Relaxed structures: amorphous Sr0.9Zr0.1O1.1 on 4H-SiC

The learned potential PET-MAD made the insulator by melting and quenching. DFT then relaxed each cell, the stacks only partly.

A cell of the glass alone (O53Sr43Zr5), relaxed in r2SCAN:
101
Lattice="12.7282 -0.3194 0.0558 -0.3194 12.7449 -0.3394 0.0558 -0.3394 12.7219" pbc="T T T"
O 11.372 6.788 0.001
Sr 5.734 9.761 -0.025
Zr 9.284 11.342 0.018
Sr 8.747 2.669 0.106
O 10.503 0.336 0.318
O 3.661 7.952 0.355
O 4.292 11.887 0.367
O 7.388 11.588 0.48
O 6.346 1.973 0.562
Zr 11.379 4.912 0.693
Sr 8.008 6.44 0.876
O 0.588 10.271 1.406
O 1.149 1.462 1.45
O 9.535 4.598 1.499
Sr 2.915 10.393 1.538
O 10.076 10.56 1.632
Sr 5.356 3.805 1.783
Sr 11.335 8.472 1.785
Sr 12.114 12.025 1.782
Sr 1.406 3.824 2.103
Zr 4.023 7.033 2.097
Sr 6.127 0.22 2.293
O 5.876 6.392 2.265
O 12.28 4.982 2.443
O 3.157 5.389 2.712
O 9.022 7.614 2.763
O 3.383 8.437 3.294
Sr 8.423 9.877 3.384
O 5.245 2.267 3.816
O 3.092 11.558 3.777
Sr 10.612 6.076 3.922
Sr 1.031 10.079 3.903
O 6.492 11.59 3.933
O 12.178 7.902 3.972
O -0.148 12.215 4.053
Sr 1.98 0.964 4.378
Sr 7.088 6.592 4.402
O 1.599 3.305 4.537
Sr 4.859 9.885 4.648
Sr 1.438 6.829 4.706
Sr 3.823 4.182 4.796
O 6.973 8.785 5.25
Sr 4.952 0.331 5.383
O 9.687 9.938 5.618
Sr 7.263 3.125 5.734
O 5.877 4.957 5.754
O 9.04 6.781 5.781
Sr 11.102 11.854 5.914
O 1.496 8.88 6.029
Sr 7.264 11.67 6.345
O 12.231 5.831 6.381
Sr 11.853 8.309 6.391
O 2.726 5.637 6.572
Zr 8.558 8.618 6.583
Sr 0.867 4.158 6.678
O 4.792 11.153 6.689
O 2.824 0.845 6.941
Sr 2.317 10.985 6.868
O 6.657 1.233 7.042
Sr 10.076 5.625 7.54
O 8.59 3.764 7.613
O 9.724 -0.168 7.73
Sr 4.787 5.411 7.887
O 7.656 9.838 7.926
O 12.408 11.029 7.859
O 9.95 8.233 8.148
Sr 1.883 7.49 8.329
Sr 4.731 1.339 8.472
Sr 5.113 9.54 8.508
Sr 8.57 1.656 8.581
Sr 1 0.895 8.664
Sr 10.015 10.705 8.746
O 2.73 9.73 8.818
O 0.662 3.219 8.984
O 6.243 6.794 9.149
O 5.03 3.629 9.679
Sr 7.709 4.737 9.776
O 9.906 5.574 9.933
Sr 7.763 8.469 10.031
Sr 0.883 10.493 9.998
O 0.32 8.1 10.116
O 2.886 6.106 10.169
Sr 11.88 4.267 10.285
O 6.061 10.086 10.539
Sr 10.791 7.635 10.642
O 7.521 1.942 10.692
Sr 2.519 3.837 10.651
O 4.713 0.938 10.763
O 1.308 0.202 10.903
O 9.754 9.944 11.078
Sr 5.137 6.272 11.277
Zr 5.677 2.676 11.453
Sr 6.447 -0.427 11.626
Sr 1.433 6.969 11.932
O 10.931 3.042 12.04
O 7.075 7.592 12.099
O 6.667 4.376 12.159
Sr 12.507 1.226 12.266
O 0.664 4.535 12.294
Sr 3.134 0.587 12.583
O 3.939 3.081 12.588

A cell of the glass alone (O53Sr43Zr5), relaxed in r2SCAN:
101
Lattice="12.7478 -0.2436 -0.0447 -0.2436 12.562 -0.018 -0.0447 -0.018 12.6107" pbc="T T T"
O 5.264 8.688 0.191
O 7.371 2.117 0.372
O 8.916 10.064 0.365
O 10.111 4.311 0.556
Zr 0.563 9.21 0.587
O 3.419 1.46 0.813
O 2.269 5.214 0.82
Sr 4.61 6.138 0.911
O 6.6 12.063 0.852
O 9.976 0.709 1.217
O 0.257 2.815 1.375
Sr 5.25 2.99 1.363
Zr 3.743 9.183 1.429
O 2.151 10.548 1.442
Sr 0.052 5.227 1.791
Zr 7.938 0.952 2.015
O 6.664 4.901 1.952
Sr 7.06 10.096 1.984
O 12.289 9.147 2.268
Sr 10.352 11.11 2.256
Sr 4.275 12.43 2.341
Sr 9.021 4.576 2.595
O 3.593 7.682 2.618
Sr 2.166 2.333 2.917
O 4.775 10.189 2.89
O 6.198 1.371 2.987
Sr 11.302 1.852 3.08
O 8.203 11.809 3.192
Sr 0.957 11.124 3.48
O 8.751 2.329 3.607
O 3.921 3.738 3.871
O 11.77 12.248 3.871
O 2.756 0.261 4.018
O 11.068 4.318 4.062
Sr 3.043 5.947 4.095
O 0.686 5.953 4.061
Sr 6.285 3.381 4.294
Sr 12.464 7.856 4.447
O 0.549 2.739 4.686
Sr 3.813 9.227 4.995
O 1.504 9.473 5.102
Sr 7.909 0.324 5.332
Zr 0.035 4.473 5.348
Sr 9.508 3.591 5.782
O 4.148 7.089 5.893
Sr 3.991 0.131 5.968
Sr 0.385 0.659 6.004
O 5.736 1.7 6.073
O 7.432 4.66 6.064
Sr 3.529 3.324 6.284
O 1.604 4.912 6.703
O 11.778 8.064 6.748
Sr 6.093 6.426 6.861
O 8.02 11.012 6.862
O 11.694 3.853 7.026
O 2.337 1.509 7.216
O 8.933 1.854 7.344
O 3.718 10.713 7.339
Sr 10.333 9.914 7.353
Sr 1.155 9.673 7.458
O 12.324 11.307 7.651
Sr 6.789 2.897 7.804
O 4.844 4.661 7.945
Sr 3.034 6.347 7.961
Sr 12.141 6.175 8.112
Sr 6.045 10.32 8.118
Sr 8.897 -0.17 8.749
Sr 1.11 3.247 8.878
Sr 10.383 3.153 8.988
O 6.096 8.094 9.03
Sr 3.151 0.345 9.141
O 10.13 5.546 9.107
O 1.687 7.867 9.23
Sr 7.987 6.394 9.315
O 4.838 2.051 9.726
O 9.957 10.454 9.708
O 6.918 4.332 9.873
Sr 11.924 11.943 9.946
Zr 4.832 4.002 9.98
O 2.829 4.618 9.971
O 6.843 11.507 10.151
O 10.401 1.062 10.341
O 1.317 1.258 10.491
Sr 3.518 9.156 10.474
O 12.467 4.124 10.604
O 3.454 11.439 10.978
Sr 1.482 6.346 11.307
Sr 7.081 9.074 11.265
Sr 10.715 5.747 11.448
O 8.647 7.165 11.363
Sr 5.646 0.352 11.513
Sr 10.373 8.982 11.534
Sr 8.67 12.145 11.845
O 4.988 4.332 11.961
Sr 2.049 3.167 12.148
O -0.219 10.626 12.059
Sr 7.561 4.369 12.229
Sr 11.211 2.314 12.305
Sr 1.744 12.31 12.346
O 12.307 7.301 12.419
O 2.353 8.382 12.499

A cell of the glass alone (O53Sr43Zr5), relaxed in r2SCAN:
101
Lattice="12.8064 0.0204 -0.5343 0.0204 12.503 0.2849 -0.5343 0.2849 12.5475" pbc="T T T"
Zr 12.761 0.995 -0.052
O 12.548 3.099 -0.068
Sr 8.856 8.348 0.277
Sr 3.98 1.615 0.394
O 12.449 11.386 0.354
O 10.491 1.147 0.616
Sr 12.278 8.774 0.673
Sr 4.789 4.869 0.903
Sr 11.174 5.314 0.939
Sr 8.031 3.75 1.074
Sr 2.187 11.051 1.171
O 1.005 6.939 1.453
O 9.195 10.516 1.535
Sr 1.58 4.469 1.562
O 3.813 6.992 1.634
O 10.524 7.493 1.822
O 3.562 3.137 2.118
Sr 8.768 0.228 2.155
O 6.72 5.342 2.175
O 0.378 0.847 2.482
O 3.84 12.533 2.482
O 9.824 4.299 2.641
Sr 11.453 2.499 2.799
O 7.515 2.122 2.909
Zr 2.39 7.816 2.895
O 1.207 9.512 2.914
Sr 12.168 11.405 3.011
O -0.019 4.471 3.323
Sr 5.826 7.252 3.311
Sr 9.472 8.995 3.497
Sr 5.28 1.948 3.659
Sr 2.189 1.581 3.762
O 3.965 8.716 3.902
O 10.292 0.261 3.983
Sr 11.15 6.043 3.981
Sr 7.851 4.442 4.184
Sr 4.316 11.06 4.262
O 1.959 6.932 4.581
O 7.469 8.478 4.559
O 11.196 8.604 5.046
Sr 8.107 1.157 5.231
Sr 1.468 4.678 5.173
O 6.231 12.187 5.173
O 3.649 3.208 5.284
O 5.705 5.83 5.426
O 0.434 2.274 5.713
O 6.434 2.886 5.724
Sr 0.721 8.741 5.661
O 3.143 12.632 5.738
O 9.498 5.469 5.768
O 0.304 11.256 5.799
Sr 11.775 0.653 5.864
Sr 4.01 7.657 6.204
Sr 7.203 10.131 6.275
Zr 4.954 4.195 6.429
O -0.214 5.586 6.581
Sr 7.579 6.893 6.617
Sr 11.004 3.953 6.922
Sr 5.164 0.683 7.013
O 9.855 1.742 7.019
O 2.657 9.803 6.974
Zr 1.948 11.624 7.026
Sr 11.315 10.113 7.061
Sr 2.369 2.452 7.25
O 3.298 5.32 7.224
Sr 10.933 7.064 7.15
O 5.886 8.596 7.469
O 9.195 8.665 7.615
O 7.526 12.304 7.822
O 4.757 2.961 8.134
O 2.89 0.226 8.214
O 0.14 8.37 8.244
Zr 9.048 0.607 8.435
Sr 1.28 6.151 8.361
O 0.359 11.629 8.572
O 6.819 5.472 8.751
O 10.114 11.47 8.912
O 10.979 5.194 8.998
O 1.388 3.292 9.239
Sr 1.97 9.448 9.372
Sr 5.484 7.403 9.459
Sr 8.403 9.749 9.458
Sr 6.511 3.292 9.741
Sr 1.105 0.913 9.849
O 3.025 7.295 9.812
Sr 8.804 6.223 9.948
Sr 3.441 4.495 9.951
O 8.278 1.444 10.075
Sr 11.977 10.964 10.413
O 11.55 1.139 10.477
O 7.354 8.073 10.75
Sr -0.038 4.163 10.864
Sr 9.876 2.878 11.167
O 10.049 9.627 11.38
O 5.025 3.578 11.659
O 1.225 9.867 11.723
O 1.954 5.092 11.818
O 8.926 4.91 11.865
Sr 2.021 7.509 12.091
Sr 9.545 11.919 12.163
O 1.319 1 12.27

A cell of the glass alone (O53Sr43Zr5), relaxed in r2SCAN:
101
Lattice="12.4924 -0.0355 -0.2025 -0.0355 12.8682 0.0624 -0.2025 0.0624 12.3962" pbc="T T T"
O 8.728 0.007 -0.096
Sr 7.935 5.259 -0.069
O 11.422 2.505 0.024
Sr 11.517 5.081 0.011
O 11.704 10.323 0.021
O 1.437 4.297 0.11
O 2.741 7.21 0.063
Sr 3.572 9.43 0.131
O 5.245 1.115 0.201
Sr 7.416 2.058 0.865
O 5.332 10.968 0.885
O 12.123 7.308 1.061
Sr 5.047 6.384 1.286
Sr 1.211 2.259 1.454
O 2.099 10.638 1.514
O 6.507 4.272 1.624
O 9.635 5.062 1.649
Zr 6.644 9.573 1.642
Sr 9.77 7.522 1.709
O 7.272 7.535 1.775
Sr 10.249 12.645 1.938
Sr 1.639 6.104 1.981
Sr 3.712 12.462 2.033
O 4.885 8.649 2.26
Sr 10.777 2.989 2.392
Sr 0.042 9.611 2.401
O 12.162 1.089 2.776
O 8.837 1.562 2.789
O 3.091 1.71 3.076
Sr 4.86 3.325 3.093
O 0.182 4.41 3.16
O 3.684 5.375 3.233
Sr 7.998 4.837 3.372
O 7.41 10.199 3.363
O 11.112 11.027 3.521
Sr 3.109 9.433 3.703
O 1.379 7.752 4.049
Sr 6.493 7.846 4.202
O 9.877 7.558 4.255
O 3.845 11.646 4.319
Sr 12.007 6.196 4.428
Sr 1.833 3.394 4.484
O 6.824 3.172 4.635
Sr 9.487 9.918 4.791
Sr 12.149 12.833 4.837
Sr 8.163 1.255 5.047
Sr 5.838 10.78 5.231
Sr 3.577 0.845 5.327
Sr 3.099 6.466 5.303
O 6.904 5.875 5.486
O 4.538 8.506 5.566
O 4.227 3.245 5.68
O 10.419 1.146 6.165
O 1.397 1.637 6.187
Zr 5.973 4.181 6.198
O 7.559 8.974 6.231
O 1.279 5.064 6.257
Sr 8.949 6.827 6.373
O 6.461 12.676 6.473
Sr 11.929 2.969 6.68
O 10.609 5.087 6.705
O 10.252 11.264 7.052
O 4.805 5.374 7.525
Sr 5.787 7.684 7.464
O 6.994 3.287 7.656
Sr 2.884 3.727 7.722
Zr 10.329 0.216 8.047
Sr 7.902 10.579 7.991
Sr -0.012 5.932 8.304
Sr 6.442 1.063 8.368
Sr 9.236 4.071 8.586
Sr 11.609 10.052 8.589
O 10.889 2.135 8.781
O 8.196 6.495 8.836
O 8.551 0.05 8.939
Sr 3.729 10.802 9.048
O 5.765 9.635 9.104
O 1.377 4.45 9.353
O 11.801 7.841 9.353
O 9.343 9.243 9.438
Sr 6.025 4.566 9.649
O 11.373 12.191 9.623
Zr 9.853 7.202 9.843
O 4.593 12.89 9.909
O 4.103 3.105 10.045
O 10.742 5.336 9.977
O 1.966 10.225 10.504
Sr 0.278 2.863 10.665
Sr 6.943 8.215 10.728
Sr 9.574 1.671 10.932
O 7.81 3.305 10.907
Zr 3.863 1.436 11.061
Sr 2.844 5.308 11.079
O 5.579 6.274 11.283
Sr 9.549 10.868 11.3
Sr 6.392 12.04 11.633
O 1.991 1.143 11.689
O 9.196 7.229 11.657
Sr 0.399 8.41 11.71
Sr 0.688 11.851 11.728
O 7.489 9.936 12.314

A periodic stack with two interfaces, and hydrogen caps where the channel is cut (C120H24O60Si120Sr40Zr4), relaxed in r2SCAN:
368
Lattice="9.2284 5.328 0 -9.2284 5.328 0 0 0 51.9241" pbc="T T T"
Si -1.563 2.694 -0.002
Si 6.162 5.34 0.021
Si -1.608 8.057 0.02
C -7.695 4.466 0.516
C -0.033 7.115 0.543
C 3.048 7.071 0.534
C -0.022 1.783 0.604
C -4.58 4.424 0.604
C 1.533 4.398 0.601
C 4.615 4.439 0.644
C -1.536 4.454 0.611
C 6.149 7.101 0.638
Si -4.633 7.967 0.574
C 7.675 4.462 0.681
C -6.166 7.07 0.683
C -3.079 7.103 0.714
Si -3.071 1.778 2.51
Si -0.009 1.781 2.495
Si -4.606 4.429 2.488
Si -1.538 4.437 2.496
Si 1.53 4.436 2.487
Si 7.696 4.449 2.531
Si 0 7.109 2.467
Si 3.061 7.098 2.459
Si 1.538 9.767 2.459
Si 4.615 4.457 2.571
Si -6.168 7.088 2.582
Si -3.064 7.093 2.594
C -1.538 0.888 3.142
C 1.538 0.888 3.142
C -6.152 3.552 3.142
C -3.076 3.552 3.142
C 0 3.552 3.142
C 3.076 3.552 3.142
C 6.152 3.552 3.142
C -4.614 6.216 3.142
C -1.538 6.216 3.142
C 1.538 6.216 3.142
C 4.614 6.216 3.142
C 0 8.88 3.142
Si -1.538 0.888 5.036
Si 1.538 0.888 5.036
Si -6.152 3.552 5.036
Si -3.076 3.552 5.036
Si 0 3.552 5.036
Si 3.076 3.552 5.036
Si 6.152 3.552 5.036
Si -4.614 6.216 5.036
Si -1.538 6.216 5.036
Si 1.538 6.216 5.036
Si 4.614 6.216 5.036
Si 0 8.88 5.036
C -3.076 1.776 5.666
C 0 1.776 5.666
C 3.076 1.776 5.666
C -7.69 4.44 5.666
C -4.614 4.44 5.666
C -1.538 4.44 5.666
C 1.538 4.44 5.666
C 4.614 4.44 5.666
C 7.69 4.44 5.666
C -3.076 7.104 5.666
C 0 7.104 5.666
C 3.076 7.104 5.666
Si -3.076 1.776 7.554
Si 0 1.776 7.554
Si 3.076 1.776 7.554
Si -7.69 4.44 7.554
Si -4.614 4.44 7.554
Si -1.538 4.44 7.554
Si 1.538 4.44 7.554
Si 4.614 4.44 7.554
Si 7.69 4.44 7.554
Si -3.076 7.104 7.554
Si 0 7.104 7.554
Si 3.076 7.104 7.554
C 0 0 8.178
C -4.614 2.664 8.178
C -1.538 2.664 8.178
C 1.538 2.664 8.178
C 4.614 2.664 8.178
C -6.152 5.328 8.178
C -3.076 5.328 8.178
C 0 5.328 8.178
C 3.076 5.328 8.178
C 6.152 5.328 8.178
C -1.538 7.992 8.178
C 1.538 7.992 8.178
Si 0 0 10.071
Si -4.614 2.664 10.071
Si -1.538 2.664 10.071
Si 1.538 2.664 10.071
Si 4.614 2.664 10.071
Si -6.152 5.328 10.071
Si -3.076 5.328 10.071
Si 0 5.328 10.071
Si 3.076 5.328 10.071
Si 6.152 5.328 10.071
Si -1.538 7.992 10.071
Si 1.538 7.992 10.071
C -3.076 1.776 10.702
C 0 1.776 10.702
C 3.076 1.776 10.702
C -7.69 4.44 10.702
C -4.614 4.44 10.702
C -1.538 4.44 10.702
C 1.538 4.44 10.702
C 4.614 4.44 10.702
C 7.69 4.44 10.702
C -3.076 7.104 10.702
C 0 7.104 10.702
C 3.076 7.104 10.702
H -3.076 1.776 11.772
H 0 1.776 11.772
H 3.076 1.776 11.772
H -7.69 4.44 11.772
H -4.614 4.44 11.772
H -1.538 4.44 11.772
H 1.538 4.44 11.772
H 4.614 4.44 11.772
H 7.69 4.44 11.772
H -3.076 7.104 11.772
H 0 7.104 11.772
H 3.076 7.104 11.772
H -3.076 1.776 15.632
H 0 1.776 15.632
H 3.076 1.776 15.632
H -7.69 4.44 15.632
H -4.614 4.44 15.632
H -1.538 4.44 15.632
H 1.538 4.44 15.632
H 4.614 4.44 15.632
H 7.69 4.44 15.632
H -3.076 7.104 15.632
H 0 7.104 15.632
H 3.076 7.104 15.632
C -3.076 1.776 16.702
C 0 1.776 16.702
C 3.076 1.776 16.702
C -7.69 4.44 16.702
C -4.614 4.44 16.702
C -1.538 4.44 16.702
C 1.538 4.44 16.702
C 4.614 4.44 16.702
C 7.69 4.44 16.702
C -3.076 7.104 16.702
C 0 7.104 16.702
C 3.076 7.104 16.702
Si 0 0 17.333
Si -4.614 2.664 17.333
Si -1.538 2.664 17.333
Si 1.538 2.664 17.333
Si 4.614 2.664 17.333
Si -6.152 5.328 17.333
Si -3.076 5.328 17.333
Si 0 5.328 17.333
Si 3.076 5.328 17.333
Si 6.152 5.328 17.333
Si -1.538 7.992 17.333
Si 1.538 7.992 17.333
C 0 0 19.227
C -4.614 2.664 19.227
C -1.538 2.664 19.227
C 1.538 2.664 19.227
C 4.614 2.664 19.227
C -6.152 5.328 19.227
C -3.076 5.328 19.227
C 0 5.328 19.227
C 3.076 5.328 19.227
C 6.152 5.328 19.227
C -1.538 7.992 19.227
C 1.538 7.992 19.227
Si -3.076 1.776 19.85
Si 0 1.776 19.85
Si 3.076 1.776 19.85
Si -7.69 4.44 19.85
Si -4.614 4.44 19.85
Si -1.538 4.44 19.85
Si 1.538 4.44 19.85
Si 4.614 4.44 19.85
Si 7.69 4.44 19.85
Si -3.076 7.104 19.85
Si 0 7.104 19.85
Si 3.076 7.104 19.85
C -3.076 1.776 21.738
C 0 1.776 21.738
C 3.076 1.776 21.738
C -7.69 4.44 21.738
C -4.614 4.44 21.738
C -1.538 4.44 21.738
C 1.538 4.44 21.738
C 4.614 4.44 21.738
C 7.69 4.44 21.738
C -3.076 7.104 21.738
C 0 7.104 21.738
C 3.076 7.104 21.738
Si -1.538 0.888 22.369
Si 1.538 0.888 22.369
Si -6.152 3.552 22.369
Si -3.076 3.552 22.369
Si 0 3.552 22.369
Si 3.076 3.552 22.369
Si 6.152 3.552 22.369
Si -4.614 6.216 22.369
Si -1.538 6.216 22.369
Si 1.538 6.216 22.369
Si 4.614 6.216 22.369
Si 0 8.88 22.369
C -1.538 0.888 24.262
C 1.538 0.888 24.262
C -6.152 3.552 24.262
C -3.076 3.552 24.262
C 0 3.552 24.262
C 3.076 3.552 24.262
C 6.152 3.552 24.262
C -4.614 6.216 24.262
C -1.538 6.216 24.262
C 1.538 6.216 24.262
C 4.614 6.216 24.262
C 0 8.88 24.262
Si 0 1.79 24.825
Si -7.675 4.432 24.835
Si -1.547 9.761 24.847
Si -3.081 1.78 24.909
Si -4.606 4.441 24.918
Si -1.548 4.434 24.925
Si 1.539 4.441 24.91
Si 4.604 4.453 24.926
Si -6.134 7.106 24.902
Si -3.072 7.105 24.919
Si 0.003 7.089 24.921
Si 3.072 7.1 24.921
C 0.015 1.784 26.711
C -7.666 4.437 26.735
C -3.063 1.772 26.79
C -4.604 4.433 26.801
C -1.557 4.414 26.82
C 1.518 4.421 26.783
C 4.598 4.48 26.819
C -6.114 7.101 26.775
C -3.059 7.136 26.806
C 0.013 7.084 26.815
C 3.061 7.115 26.807
C -1.53 9.764 26.775
Si -9.199 5.335 26.921
Si -1.514 2.618 27.442
Si 1.573 2.641 27.368
Si 4.628 2.712 27.449
Si -6.129 5.327 27.423
Si 6.152 5.345 27.438
Si 1.535 8.007 27.447
Si 4.615 7.973 27.439
Si -0.022 5.285 27.463
Si 3.003 5.342 27.496
Si -3.084 5.362 27.464
Si -1.502 7.981 27.452
O 1.493 2.46 28.955
O -6.235 5.226 29.025
O -1.329 2.417 29.066
O 4.622 2.822 29.067
O -0.118 5.223 29.084
O 6.339 5.303 29.05
O 2.808 5.387 29.1
O -3.112 5.472 29.081
O 4.657 7.885 29.064
O -1.396 8.137 29.076
O 1.482 8.238 29.059
Sr 8.437 5.068 30.04
Sr -2.885 3.556 30.346
Sr -6.165 7.015 30.435
Sr 4.568 5.402 30.516
Sr 0.255 7.006 30.496
Sr 0.321 3.471 30.586
Sr -3.067 7.379 30.625
Sr -6.026 3.508 30.654
O -4.69 5.478 31.946
O -1.271 8.986 32.04
O 1.092 1.404 32.107
O 5.137 7.559 32.07
O 4.456 3.424 32.2
O 1.705 7.486 32.526
O -0.975 4.433 32.601
Sr -3.33 4.213 33.361
Sr 0.739 9.571 33.411
Sr -5.834 6.921 33.482
Sr 6.116 3.894 33.744
Sr 3.735 6.902 33.775
Sr 0.19 6.141 33.922
Sr 0.069 2.524 34.061
O -4.707 3.468 35.092
O 1.29 4.347 35.101
O -7.502 5.888 35.084
O 5.023 5.456 35.346
O -0.092 8.219 35.374
O -4.201 7.386 35.469
Sr 3.419 3.959 36.208
O -1.155 2.181 36.318
Sr -5.543 5.278 36.458
Sr 5.583 7.406 36.64
Sr -1.96 7.791 36.772
Sr 0.193 0.279 36.854
Sr 0.213 4.012 37.303
Sr 1.37 7.486 37.455
O -0.884 6.01 37.811
O 2.316 5.234 37.973
O -5.541 3.307 38.051
O 2.088 1.351 38.254
O -0.603 9.118 38.408
Sr 2.913 5.172 40.148
Sr -1.268 6.391 40.12
Zr 2.031 1.362 40.201
Sr -5.022 3.918 40.213
Sr -0.741 10.223 40.401
O 0.235 1.917 40.741
O -7.286 4.783 40.92
O 3.082 2.815 41.146
O -3.322 5.557 41.196
O 0.832 5.683 41.31
O 3.857 7.112 41.405
O -1.297 8.344 41.664
Sr 1.159 7.927 42.105
Sr -3.722 7.933 42.337
Sr 0.899 3.573 42.412
Sr -2.531 4.661 43.254
Zr 4.231 6.705 43.297
O 4.589 4.825 43.736
O -3.704 2.638 44.119
O 2.541 7.372 44.133
O -0.436 4.021 44.338
O -3.306 6.684 44.319
Sr 0.958 5.8 45.421
Sr -5.467 3.943 45.484
Sr -1.841 2.606 45.987
Zr -2.796 6.555 46.212
Sr 4.694 4.675 46.268
O -3.28 4.647 46.504
O -0.885 6.712 46.625
O 2.475 5.067 47.051
O -3.823 7.881 47.279
O -6.262 3.761 47.524
O 6.03 6.419 47.533
O -0.374 1.687 47.78
Sr 1.009 3.739 48.708
Sr 3.177 6.872 48.775
Sr -4.173 4.368 48.881
Sr -7.678 5.246 48.871
Sr -0.535 7.103 49.049
Zr -1.829 1.119 49.097
Sr 5.007 3.149 49.607
O 1.443 8.06 50.145
O 3.167 4.949 50.238
O 0.094 5.241 50.246
O 1.709 2.33 50.303
O -1.636 2.707 50.258
O 6.094 5.319 50.305
O -5.861 5.441 50.268
O 8.871 5.399 50.252
O -2.934 5.669 50.301
O 4.68 7.902 50.273
O -1.944 8.22 50.372
Si 3.05 5.249 51.834
Si 1.511 8.006 51.787
Si 1.542 2.607 51.884
Si -6.078 5.319 51.865
Si 0.01 5.301 51.866
Si 9.157 5.346 51.888
Si -3.046 5.366 51.879
Si 4.618 7.963 51.881
